Relaxed surfaces of YSc4SbAs4 (I4/m)

Miller indices refer to the conventional cell with roughly a = 8.9 Å, c = 5.7 Å. A slab's termination, or an adsorbate's site, needn't be the most stable one. Unless it was free, the lattice is the bulk crystal's, which may come from another functional.

A (001) slab (16 As, 4 Sb, 16 Sc and 4 Y atoms), relaxed in r2SCAN:
40
Lattice="8.8724 0 0 0 8.8724 0 0 0 23.8522" pbc="T T F"
Sb 4.436 4.436 7.291
Y 0 0 7.599
As 6.149 0.919 7.683
As 0.919 2.724 7.683
As 7.954 6.149 7.683
As 2.724 7.954 7.683
Sc 3.51 1.683 7.884
Sc 7.189 3.51 7.884
Sc 1.683 5.362 7.884
Sc 5.362 7.189 7.884
Y 4.436 4.436 10.39
Sb 0 0 10.517
Sc 6.132 0.926 10.498
Sc 0.926 2.741 10.498
Sc 7.947 6.132 10.498
Sc 2.741 7.947 10.498
As 3.511 1.72 10.559
As 7.153 3.511 10.559
As 1.72 5.362 10.559
As 5.362 7.153 10.559
As 6.156 0.926 13.293
As 0.926 2.716 13.293
Sb 4.436 4.436 13.336
As 7.947 6.156 13.293
As 2.716 7.947 13.293
Sc 3.511 1.695 13.354
Sc 7.177 3.511 13.354
Sc 1.695 5.362 13.354
Sc 5.362 7.177 13.354
Y 0 0 13.462
Sc 6.12 0.926 15.968
Sc 0.926 2.753 15.968
Sc 7.946 6.12 15.968
Sc 2.753 7.946 15.968
As 3.518 1.713 16.169
As 7.16 3.518 16.169
As 1.713 5.355 16.169
As 5.355 7.16 16.169
Y 4.436 4.436 16.253
Sb 0 0 16.561

A (310) slab (16 As, 4 Sb, 16 Sc and 4 Y atoms), relaxed in r2SCAN:
40
Lattice="5.7015 0 0 2.8507 14.0285 0 0 0 23.9363" pbc="T T F"
Sb 2.851 2.793 7.348
As 5.701 11.194 7.638
As 5.701 5.732 7.69
Y 5.701 2.798 7.811
As 2.851 8.444 7.761
Sc 2.851 11.197 7.831
As 2.851 13.92 7.797
Sc 2.851 5.747 7.86
Sc 5.701 13.902 7.944
Sc 5.701 8.445 7.962
Sc 5.701 5.603 10.395
Sc 5.701 0.104 10.545
As 2.851 5.571 10.491
Sc 2.851 8.316 10.543
As 2.851 0.084 10.618
Sc 2.851 2.814 10.561
As 5.701 2.829 10.614
As 5.701 8.349 10.618
Y 5.701 11.217 10.569
Sb 2.851 11.217 10.654
As 2.851 2.722 13.318
Sb 5.701 5.617 13.282
As 2.851 8.485 13.318
As 2.851 14.005 13.322
Sc 5.701 2.702 13.391
Y 2.851 5.617 13.367
Sc 5.701 8.518 13.393
As 5.701 11.263 13.445
Sc 5.701 14.02 13.375
Sc 2.851 11.231 13.541
Sc 2.851 2.932 15.992
Sc 2.851 8.39 15.974
Y 5.701 0.008 16.125
As 5.701 2.914 16.139
Sc 5.701 5.637 16.105
Sc 5.701 11.087 16.077
As 5.701 8.39 16.175
As 2.851 11.102 16.246
As 2.851 5.64 16.298
Sb 2.851 0.013 16.588
